Relaxed surfaces of Er5Ge3N (P63/mcm)

Miller indices refer to the conventional cell with roughly a = 8.4 Å, c = 6.3 Å. A slab's termination, or an adsorbate's site, needn't be the most stable one. Unless it was free, the lattice is the bulk crystal's, which may come from another functional.

A (11-22) slab (50 Er, 30 Ge and 10 N atoms), relaxed in r2SCAN+rVV10:
90
Lattice="10.3707 0 0 0 14.3392 0 0 0 26.7829" pbc="T T F"
Ge 7.715 0 7.969
Ge 6.35 4.285 8.038
Ge 6.35 10.054 8.038
Er 2.305 1.613 8.168
Er 8.706 2.662 8.187
Er 8.706 11.677 8.187
Er 2.305 12.726 8.168
Er 3.6 4.825 8.299
Er 3.6 9.514 8.299
Er 6.919 7.17 8.351
N 3.792 0 8.615
Ge 0.842 4.212 8.581
Ge 0.842 10.127 8.581
Er 0.78 7.17 8.651
Ge 10.316 0 8.785
N 8.998 7.17 8.833
Er 5.576 1.576 9.207
Er 5.576 12.763 9.207
Ge 3.942 7.17 9.849
Er 9.18 5.525 10.346
Er 9.18 8.814 10.346
Ge 3.342 2.883 10.637
Ge 3.342 11.456 10.637
Er 0.375 2.323 10.835
Er 5.599 4.794 10.815
Er 5.599 9.546 10.815
Er 0.375 12.016 10.835
Er 3.362 0 10.993
N 5.697 0 10.992
Er 8.073 0 11.013
N 0.523 7.17 10.964
Ge 7.869 2.892 11.1
Ge 7.869 11.447 11.1
Er 2.136 5.554 11.593
Ge 7.151 7.17 11.648
Er 2.136 8.785 11.593
Ge 0.756 0 12.624
Er 5.891 1.599 12.753
Er 5.891 12.74 12.753
Ge 0.06 4.277 13.144
Ge 0.06 10.062 13.144
Er 10.338 7.17 13.253
N 7.524 0 13.391
Er 2.338 2.437 13.391
Er 7.524 4.808 13.391
N 2.338 7.17 13.391
Er 7.524 9.531 13.391
Er 2.338 11.902 13.391
Er 4.71 7.17 13.53
Ge 4.617 4.277 13.639
Ge 4.617 10.062 13.639
Er 9.157 1.599 14.03
Er 9.157 12.74 14.03
Ge 3.921 0 14.159
Ge 7.897 7.17 15.135
Er 2.541 5.554 15.19
Er 2.541 8.785 15.19
Ge 7.179 2.892 15.683
Ge 7.179 11.447 15.683
Er 1.315 0 15.79
Er 6.975 0 15.77
N 9.351 0 15.79
N 4.154 7.17 15.819
Er 4.302 2.323 15.948
Er 4.302 12.016 15.948
Er 9.448 4.794 15.968
Er 9.448 9.546 15.968
Ge 1.335 2.883 16.146
Ge 1.335 11.456 16.146
Er 5.867 5.525 16.436
Er 5.867 8.814 16.436
Ge 0.735 7.17 16.934
Er 9.472 1.576 17.576
Er 9.472 12.763 17.576
Ge 4.732 0 17.997
N 6.05 7.17 17.95
Er 3.897 7.17 18.132
N 0.885 0 18.168
Ge 3.835 4.212 18.202
Ge 3.835 10.127 18.202
Er 8.128 7.17 18.432
Er 1.077 4.825 18.484
Er 1.077 9.514 18.484
Er 2.372 1.613 18.615
Er 6.342 2.662 18.596
Er 6.342 11.677 18.596
Er 2.372 12.726 18.615
Ge 8.697 4.285 18.744
Ge 8.697 10.054 18.744
Ge 7.332 0 18.814

A (10-11) slab (30 Er, 18 Ge and 6 N atoms), relaxed in r2SCAN+rVV10 with the first 18 atoms held:
54
Lattice="8.2787 0 0 4.1394 9.5088 0 0 0 28.8172" pbc="T T F"
Er 9.198 5.98 12.35
N 8.279 8.206 12.481
Er 3.22 0.923 12.612
Ge 6.609 4.999 13.204
Er 8.279 2.55 13.266
Ge 4.938 9.232 13.658
Er 10.117 9.232 13.658
Ge 2.469 3.955 14.113
Er 4.139 6.404 14.051
Er 7.359 8.031 14.704
N 4.139 0.748 14.836
Er 5.059 2.975 14.967
Er 8.279 4.602 15.621
Ge 9.949 7.05 15.559
Er 2.301 1.774 16.013
Ge 7.48 1.774 16.013
Er 4.139 8.455 16.406
Ge 5.81 6.007 16.468
Er 9.015 2.203 7.905
N 8.531 4.302 8.079
Er 7.474 6.245 8.083
Ge 6.71 0.73 8.438
Er 4.122 7.807 8.449
Ge 4.926 5.034 8.874
Er 4.312 2.069 9.128
Ge 6.546 9.247 9.103
Er 10.214 5.198 9.191
Er 7.33 3.923 10.108
N 8.284 6.241 10.166
Er 9.227 8.433 10.304
Ge 1.702 2.857 10.797
Er 8.294 0.423 10.873
Ge 3.347 7.129 11.28
Er 6.428 7.209 11.318
Ge 5.801 1.836 11.707
Er 4.157 4.25 11.676
Er 5.08 0.555 17.052
N 4.14 2.748 17.155
Er 3.181 5 17.197
Er 8.222 6.712 18.025
Ge 6.605 9.219 18.198
Er 5.952 3.802 18.333
Ge 9.057 3.815 18.345
Ge 10.78 7.888 18.774
Er 8.066 0.922 18.867
Er 3.267 2.57 19.323
N 4.038 4.829 19.371
Er 5.146 6.915 19.549
Ge 5.844 1.751 20.318
Er 10.516 5.584 20.353
Er 8.561 8.82 20.575
Ge 1.784 0.395 20.733
Ge 7.638 6.034 20.775
Er 8.092 3.235 21.044

A (0001) slab (40 Er, 24 Ge and 8 N atoms), relaxed in r2SCAN+rVV10:
72
Lattice="8.2787 0 0 0 14.3392 0 0 0 27.7721" pbc="T T F"
Er 4.093 2.348 7.64
Er 4.093 11.991 7.64
N 3.953 7.17 8.159
Ge 4.962 0 9.018
Ge 1.689 2.746 9
Ge 1.689 11.593 9
Ge 5.702 4.137 9.056
Er 5.845 7.17 9.137
Ge 5.702 10.202 9.056
Er 3.149 5.576 9.287
Er 3.149 8.764 9.287
Er 7.291 1.678 9.546
Er 7.291 12.661 9.546
Er 1.962 0 9.626
Ge 0.669 7.17 9.61
Er 8.245 4.64 10.448
Er 8.245 9.7 10.448
N 8.262 0 10.766
Er 4.096 2.427 10.811
Er 4.096 11.912 10.811
N 4.167 7.17 10.897
Ge 7.558 7.17 12.01
Ge 6.609 2.858 12.3
Ge 2.469 4.275 12.346
Er 5.061 5.571 12.289
Er 2.277 7.17 12.295
Er 5.061 8.768 12.289
Ge 2.469 10.064 12.346
Ge 6.609 11.481 12.3
Ge 3.34 0 12.39
Er 6.455 0 12.435
Er 0.957 1.636 12.505
Er 0.957 12.703 12.505
Er 8.223 4.821 13.769
Er 8.223 9.518 13.769
N 8.257 0 13.881
N 4.161 7.17 13.891
Er 4.195 2.348 14.003
Er 4.195 11.991 14.003
Er 3.182 5.533 15.267
Er 5.964 7.17 15.337
Er 3.182 8.806 15.267
Ge 1.67 2.895 15.426
Ge 0.8 7.17 15.382
Ge 1.67 11.444 15.426
Er 1.862 0 15.477
Er 7.357 1.599 15.483
Ge 5.809 4.312 15.472
Ge 5.809 10.027 15.472
Er 7.357 12.741 15.483
Ge 4.86 0 15.762
N 8.251 0 16.875
Er 0.043 4.743 16.961
N 4.156 7.17 17.007
Er 0.043 9.596 16.961
Er 4.174 2.53 17.324
Er 4.174 11.809 17.324
Er 2.177 7.17 18.146
Ge 3.47 0 18.162
Er 5.127 5.491 18.226
Er 5.127 8.848 18.226
Er 0.991 1.594 18.485
Er 0.991 12.745 18.485
Er 6.573 0 18.635
Ge 6.716 3.032 18.716
Ge 6.716 11.307 18.716
Ge 2.45 4.424 18.772
Ge 7.456 7.17 18.754
Ge 2.45 9.915 18.772
N 0.186 0 19.614
Er 0.047 4.821 20.133
Er 0.047 9.518 20.133

A (10-12) slab (40 Er, 24 Ge and 8 N atoms), relaxed in r2SCAN+rVV10:
72
Lattice="8.2787 0 0 0 15.6405 0 0 0 26.7328" pbc="T T F"
Er 3.765 4.773 7.897
Er 6.39 1.854 7.992
Ge 3.52 1.996 8.025
Er 0.192 12.317 8.162
Ge 5.692 6.728 8.496
Ge 6.821 14.677 8.54
Er 1.046 0.534 8.683
Er 3.39 8.484 8.655
N 8.137 2.402 9.196
Ge 1.673 5.903 9.423
Ge 2.376 13.529 9.393
N 4.054 10.284 9.527
Er 8.006 8.057 9.666
Er 7.38 4.574 9.849
Er 4.289 15.573 9.846
Er 4.992 12.217 9.86
Ge 4.81 2.95 10.215
Ge 7.526 10.879 10.441
Er 1.839 3.163 10.494
Er 2.258 10.968 10.738
Er 4.242 5.852 10.908
Er 8.166 13.709 11.009
Er 7.333 1.647 11.276
Er 5.054 9.494 11.39
Ge 1.644 0.431 11.617
Ge 2.433 8.167 11.561
N 8.212 3.754 11.886
N 4.15 11.596 12.068
Ge 6.618 7.016 12.165
Ge 5.813 14.843 12.301
Er 0.934 5.811 12.586
Er 3.203 13.649 12.75
Er 4.048 1.543 12.779
Er 0.093 9.315 12.853
Ge 3.334 4.359 13.306
Er 6.474 4.377 13.349
Ge 0.805 12.192 13.427
Er 5.944 12.173 13.384
Er 4.046 7.236 13.88
Er 0.936 2.901 13.983
Er 0.092 15.008 13.953
Er 3.205 10.74 14.147
Ge 6.605 1.708 14.432
Ge 5.8 9.534 14.568
N 8.268 4.955 14.665
N 4.206 12.796 14.847
Ge 2.495 0.479 15.116
Ge 1.706 8.384 15.172
Er 7.364 7.057 15.343
Er 5.085 14.904 15.457
Er 4.252 2.842 15.724
Er 8.176 10.699 15.824
Er 1.882 5.582 15.994
Er 2.3 13.388 16.239
Ge 4.892 5.672 16.292
Ge 7.608 13.601 16.517
Er 8.129 0.977 16.887
Er 7.426 4.333 16.873
Er 5.038 11.977 16.884
Er 4.413 8.493 17.066
N 0.086 6.267 17.205
Ge 1.763 3.022 17.34
Ge 2.467 10.648 17.31
N 4.281 14.149 17.537
Er 3.093 0.376 18.05
Er 0.749 8.067 18.078
Ge 5.597 1.874 18.193
Ge 6.726 9.822 18.237
Er 3.948 4.233 18.571
Ge 0.619 14.555 18.708
Er 6.028 14.697 18.741
Er 0.375 11.778 18.836
